Relaxed crystal structures

Y3Ni6N (Pm-3m), relaxed in r2SCAN:
{"group": "Pm-3m", "cell": {"a": 5.431}, "sites": [["Y", "3c", 0, 0.5, 0.5], ["Ni", "6e", 0.3021, 0, 0], ["N", "1b", 0.5, 0.5, 0.5]]}

Y3Ni6N (Immm), relaxed in r2SCAN:
{"group": "Immm", "cell": {"a": 3.868, "b": 5.266, "c": 14.828}, "sites": [["N", "2a", 0, 0, 0], ["Y", "2d", 0, 0.5, 0], ["Y", "4j", 0.5, 0, 0.1078], ["Ni", "4i", 0.5, 0.5, 0.1595], ["Ni", "8l", 0, 0.2797, 0.2077]]}

Y3Ni6N (P21/m), relaxed in r2SCAN:
{"group": "P2_1/m", "cell": {"a": 4.963, "b": 4.71, "c": 13.222, "beta": 95.43}, "sites": [["Ni", "2a", 0, 0, 0], ["Y", "2e", 0.5177, 0.25, 0.0755], ["Ni", "2e", 0.2724, 0.75, 0.1394], ["Ni", "2e", 0.7903, 0.75, 0.1371], ["Y", "2e", 0.0594, 0.25, 0.24], ["Ni", "4f", 0.5707, -0.0017, 0.2666], ["Ni", "2e", 0.2193, 0.75, 0.3393], ["Y", "2e", 0.2576, 0.25, 0.5266], ["N", "2e", 0.2274, 0.75, 0.4747]]}

Y3Ni6N (Cm), relaxed in r2SCAN:
{"group": "Cm", "cell": {"a": 11.402, "b": 4.863, "c": 21.475, "beta": 85.74}, "sites": [["Y", "2a", 0, 0, 0], ["Y", "2a", 0.2047, 0, 0.1258], ["Y", "2a", 0.4157, 0, 0.2561], ["Y", "2a", 0.6251, 0, 0.3878], ["Y", "2a", 0.8309, 0, 0.5139], ["Y", "2a", 1.0058, 0, 0.6368], ["Y", "2a", 0.7372, 0, 0.9418], ["Y", "2a", 0.4415, 0, 0.892], ["Y", "2a", 0.1415, 0, 0.8412], ["Y", "2a", 0.8562, 0, 0.7949], ["Y", "2a", 0.5527, 0, 0.7427], ["Y", "2a", 0.2637, 0, 0.69], ["N", "2a", 0.9346, 0, 0.8909], ["N", "2a", 0.6429, 0, 0.8419], ["N", "2a", 0.3518, 0, 0.7906], ["N", "2a", 0.059, 0, 0.7427], ["Ni", "2a", 0.2304, 0, -0.0181], ["Ni", "4b", 0.4513, 0.25, 0.1223], ["Ni", "4b", 0.6653, 0.2501, 0.2561], ["Ni", "4b", 0.8796, 0.2512, 0.3897], ["Ni", "4b", 0.0963, 0.2527, 0.525], ["Ni", "2a", 0.3936, 0, 0.0329], ["Ni", "2a", 0.6064, 0, 0.1664], ["Ni", "2a", 0.8203, 0, 0.3004], ["Ni", "2a", 1.034, 0, 0.436], ["Ni", "2a", 0.2539, 0, 0.5679], ["Ni", "2a", 0.5948, 0, 0.0551], ["Ni", "2a", 0.8081, 0, 0.1888], ["Ni", "2a", 1.0223, 0, 0.3234], ["Ni", "2a", 0.235, 0, 0.4556], ["Ni", "2a", 0.4561, 0, 0.594], ["Ni", "2a", 0.7957, 0, 0.0746], ["Ni", "2a", 1.0096, 0, 0.2119], ["Ni", "2a", 0.2247, 0, 0.3453], ["Ni", "2a", 0.4381, 0, 0.4819], ["Ni", "2a", 0.6722, 0, 0.6212]]}

Y3Ni6N (C2/m), relaxed in r2SCAN:
{"group": "C2/m", "cell": {"a": 11.287, "b": 4.832, "c": 33.044, "beta": 97.79}, "sites": [["Y", "4i", 0.6472, 0, 0.0161], ["Y", "4i", 0.8859, 0, 0.0997], ["Y", "4i", 0.1419, 0, 0.1845], ["Y", "4i", 0.3971, 0, 0.2673], ["Y", "4i", 0.6209, 0, 0.3484], ["Y", "4i", 0.9008, 0, 0.3832], ["Y", "4i", 0.2127, 0, 0.4188], ["Y", "4i", 0.5374, 0, 0.4526], ["Y", "4i", 0.8442, 0, 0.4824], ["N", "4i", 0.7176, 0, 0.4173], ["N", "4i", 0.0292, 0, 0.4483], ["N", "4i", 0.345, 0, 0.4829], ["Ni", "4i", 0.0256, 0, 0.0356], ["Ni", "4i", 0.2423, 0, 0.0547], ["Ni", "4i", 0.4526, 0, 0.0652], ["Ni", "8j", 0.1247, 0.2504, 0.0962], ["Ni", "4i", 0.2992, 0, 0.1267], ["Ni", "4i", 0.5117, 0, 0.1416], ["Ni", "4i", 0.7223, 0, 0.155], ["Ni", "8j", 0.3951, 0.2509, 0.1852], ["Ni", "4i", 0.5679, 0, 0.2155], ["Ni", "4i", 0.7769, 0, 0.2284], ["Ni", "4i", 0.9905, 0, 0.2457], ["Ni", "8j", 0.1654, 0.2481, 0.2743], ["Ni", "4i", 0.8402, 0, 0.3027], ["Ni", "4i", 0.053, 0, 0.3194], ["Ni", "4i", 0.2815, 0, 0.3376]]}

Y3Ni6N (Pm), relaxed in r2SCAN:
{"group": "Pm", "cell": {"a": 8.25, "b": 4.95, "c": 28.872, "beta": 88.41}, "sites": [["Y", "1a", 0.012, 0, 0], ["Y", "1b", 0.3852, 0.5, 0.9781], ["Y", "1a", 0.6741, 0, 0.9488], ["Y", "1b", 0.988, 0.5, 0.9173], ["Y", "1a", 0.2761, 0, 0.8952], ["Y", "1b", 0.5794, 0.5, 0.8673], ["Y", "1a", 0.8834, 0, 0.8431], ["Y", "1b", 0.2004, 0.5, 0.8154], ["Y", "1a", 0.5051, 0, 0.7912], ["Y", "1b", 0.8079, 0.5, 0.7634], ["Y", "1a", 0.0943, 0, 0.7413], ["Y", "1b", 0.4109, 0.5, 0.71], ["Y", "1a", 0.6943, 0, 0.6797], ["Y", "1b", 0.0765, 0.5, 0.6581], ["Y", "1a", 0.9844, 0, 0.1195], ["Y", "1b", 0.486, 0.5, 0.1146], ["Y", "1a", 0.9716, 0, 0.2379], ["Y", "1b", 0.4728, 0.5, 0.2365], ["Y", "1b", 0.1314, 0.5, 0.2871], ["Y", "1a", 0.6301, 0, 0.2874], ["Y", "1a", 0.6175, 0, 0.4087], ["Y", "1b", 0.1176, 0.5, 0.4079], ["Y", "1a", 0.6048, 0, 0.5393], ["Y", "1b", 0.1055, 0.5, 0.5355], ["N", "1a", 0.9777, 0, 0.9196], ["N", "1b", 0.2835, 0.5, 0.8963], ["N", "1a", 0.5884, 0, 0.8685], ["N", "1b", 0.8852, 0.5, 0.844], ["N", "1a", 0.1961, 0, 0.8151], ["N", "1b", 0.4943, 0.5, 0.7905], ["N", "1a", 0.7987, 0, 0.7629], ["N", "1b", 0.1055, 0.5, 0.7393], ["Ni", "1a", 0.3454, 0, 0.9904], ["Ni", "1b", 0.746, 0.5, 0.984], ["Ni", "1b", 0.7421, 0.5, 0.6692], ["Ni", "1a", 0.3366, 0, 0.6757], ["Ni", "2c", 0.2377, 0.2483, 0.057], ["Ni", "2c", 0.7419, 0.2466, 0.0527], ["Ni", "1b", 0.9903, 0.5, 0.048], ["Ni", "1a", 0.495, 0, 0.0545], ["Ni", "1b", 0.1404, 0.5, 0.1219], ["Ni", "1b", 0.8236, 0.5, 0.1204], ["Ni", "1a", 0.3278, 0, 0.1228], ["Ni", "1a", 0.651, 0, 0.1218], ["Ni", "2c", 0.2269, 0.2507, 0.189], ["Ni", "2c", 0.7284, 0.2506, 0.1887], ["Ni", "1b", 0.9776, 0.5, 0.1909], ["Ni", "1a", 0.4801, 0, 0.191], ["Ni", "1a", 0.3019, 0, 0.2615], ["Ni", "1b", 0.8009, 0.5, 0.2618], ["Ni", "2c", 0.8754, 0.2503, 0.3344], ["Ni", "2c", 0.3753, 0.2498, 0.3343], ["Ni", "1b", 0.6248, 0.5, 0.3332], ["Ni", "1a", 0.1249, 0, 0.3329], ["Ni", "1b", 0.7818, 0.5, 0.402], ["Ni", "1b", 0.453, 0.5, 0.4016], ["Ni", "1a", 0.9546, 0, 0.4015], ["Ni", "1a", 0.2828, 0, 0.4018], ["Ni", "2c", 0.8616, 0.2488, 0.4705], ["Ni", "2c", 0.3612, 0.2489, 0.4707], ["Ni", "1b", 0.6101, 0.5, 0.4703], ["Ni", "1a", 0.1125, 0, 0.4702], ["Ni", "1b", 0.7658, 0.5, 0.5372], ["Ni", "1b", 0.4367, 0.5, 0.5383], ["Ni", "1a", 0.9488, 0, 0.5384], ["Ni", "1a", 0.2669, 0, 0.5398], ["Ni", "2c", 0.8506, 0.2504, 0.6029], ["Ni", "2c", 0.3497, 0.2522, 0.607], ["Ni", "1b", 0.5951, 0.5, 0.6046], ["Ni", "1a", 0.1003, 0, 0.6116]]}

Y3Ni6N (C2/m), relaxed in r2SCAN:
{"group": "C2/m", "cell": {"a": 11.377, "b": 4.864, "c": 43.865, "beta": 99.42}, "sites": [["Y", "2a", 0, 0, 0], ["Y", "4i", 0.2743, 0, 0.0662], ["Y", "4i", 0.5484, 0, 0.1322], ["Y", "4i", 0.8183, 0, 0.1977], ["Y", "4i", 0.0815, 0, 0.2599], ["Y", "4i", 0.3133, 0, 0.3204], ["Y", "4i", 0.5971, 0, 0.3491], ["Y", "4i", 0.9079, 0, 0.3707], ["Y", "4i", 0.2507, 0, 0.3988], ["Y", "4i", 0.5506, 0, 0.4245], ["Y", "4i", 0.8533, 0, 0.4482], ["Y", "4i", 0.1976, 0, 0.4755], ["Y", "2d", 0, 0.5, 0.5], ["N", "4i", 0.4173, 0, 0.3737], ["N", "4i", 0.7359, 0, 0.3982], ["N", "4i", 0.3657, 0, 0.4489], ["N", "4i", 0.6859, 0, 0.4746], ["Ni", "4e", 0.25, 0.25, 0], ["Ni", "4i", 0.425, 0, 0.0221], ["Ni", "4i", 0.6371, 0, 0.0331], ["Ni", "4i", 0.8497, 0, 0.0443], ["Ni", "8j", 0.5247, 0.2501, 0.0662], ["Ni", "4i", 0.6999, 0, 0.0883], ["Ni", "4i", 0.9122, 0, 0.0994], ["Ni", "4i", 0.1245, 0, 0.1105], ["Ni", "8j", 0.7995, 0.2498, 0.1325], ["Ni", "4i", 0.9745, 0, 0.1547], ["Ni", "4i", 0.1869, 0, 0.1658], ["Ni", "4i", 0.3994, 0, 0.1767], ["Ni", "8j", 0.0745, 0.2513, 0.1987], ["Ni", "4i", 0.2497, 0, 0.2216], ["Ni", "4i", 0.4599, 0, 0.2315], ["Ni", "4i", 0.6746, 0, 0.2445], ["Ni", "8j", 0.852, 0.2471, 0.2656], ["Ni", "4i", 0.5292, 0, 0.2876], ["Ni", "4i", 0.7432, 0, 0.3003], ["Ni", "4i", 0.9719, 0, 0.3125]]}

Y3Ni6N (P21/m), relaxed in r2SCAN:
{"group": "P2_1/m", "cell": {"a": 8.422, "b": 4.892, "c": 28.558, "beta": 83.32}, "sites": [["Ni", "2a", 0, 0, 0], ["Ni", "2b", 0.5, 0, 0], ["Ni", "2e", 0.2503, 0.25, 0.0001], ["Y", "2e", 0.7245, 0.25, 0.064], ["Y", "2e", 0.2245, 0.75, 0.0642], ["Ni", "2e", 0.8878, 0.75, 0.0697], ["Ni", "2e", 0.556, 0.75, 0.0696], ["Ni", "2e", 0.0564, 0.25, 0.0694], ["Ni", "2e", 0.3891, 0.25, 0.07], ["Ni", "4f", 0.9449, -0.0004, 0.1383], ["Ni", "4f", 0.4447, -0.0003, 0.1389], ["Ni", "2e", 0.6948, 0.75, 0.1388], ["Ni", "2e", 0.195, 0.25, 0.1388], ["Y", "2e", 0.6761, 0.25, 0.1861], ["Y", "2e", 0.1754, 0.75, 0.1864], ["Ni", "2e", 0.998, 0.25, 0.2116], ["Ni", "2e", 0.4971, 0.75, 0.213], ["Y", "2e", 0.822, 0.75, 0.2342], ["Y", "2e", 0.3249, 0.25, 0.2352], ["Ni", "4f", 0.5557, 0.0027, 0.2855], ["Ni", "4f", 0.0557, -0.0015, 0.2836], ["Ni", "2e", 0.3045, 0.75, 0.2878], ["Ni", "2e", 0.802, 0.25, 0.2853], ["Y", "2e", 0.2685, 0.25, 0.3531], ["Y", "2e", 0.785, 0.75, 0.3506], ["Ni", "2e", 0.9479, 0.25, 0.3521], ["Ni", "2e", 0.4565, 0.75, 0.3544], ["Ni", "2e", 0.1022, 0.75, 0.3553], ["Y", "2e", 0.5677, 0.25, 0.4122], ["Y", "2e", 0.2705, 0.75, 0.4417], ["Y", "2e", 0.9797, 0.25, 0.4548], ["Y", "2e", 0.6971, 0.75, 0.4789], ["N", "2e", 0.5668, 0.75, 0.4102], ["N", "2e", 0.2882, 0.25, 0.437], ["N", "2e", 0.9771, 0.75, 0.4645], ["N", "2e", 0.6894, 0.25, 0.4789]]}

Y3Ni6N (Pmn21), relaxed in r2SCAN:
{"group": "Pmn2_1", "cell": {"a": 3.941, "b": 31.551, "c": 4.937}, "sites": [["Y", "2a", 0, 0.016, 0], ["Y", "2a", 0, 0.143, 0.5012], ["Y", "2a", 0, 0.2715, 0.0178], ["Y", "2a", 0, 0.4077, 0.7348], ["Y", "2a", 0, 0.4813, 0.2333], ["Y", "2a", 0, 0.6319, 0.7344], ["Ni", "2a", 0, 0.0544, 0.5001], ["Ni", "2a", 0, 0.0998, 1.0006], ["Ni", "2a", 0, 0.1852, 0.001], ["Ni", "2a", 0, 0.2306, 0.511], ["Ni", "2a", 0, 0.314, 0.5514], ["Ni", "2a", 0, 0.6616, 0.2382], ["Ni", "2a", 0, 0.7263, 0.9981], ["Ni", "2a", 0, 0.7923, 0.2539], ["Ni", "2a", 0, 0.7928, 0.7525], ["Ni", "2a", 0, 0.8587, 0.5004], ["Ni", "2a", 0, 0.9256, 0.2477], ["Ni", "2a", 0, 0.9256, 0.7526], ["N", "2a", 0, 0.4087, 0.2285], ["N", "2a", 0, 0.4803, 0.731]]}
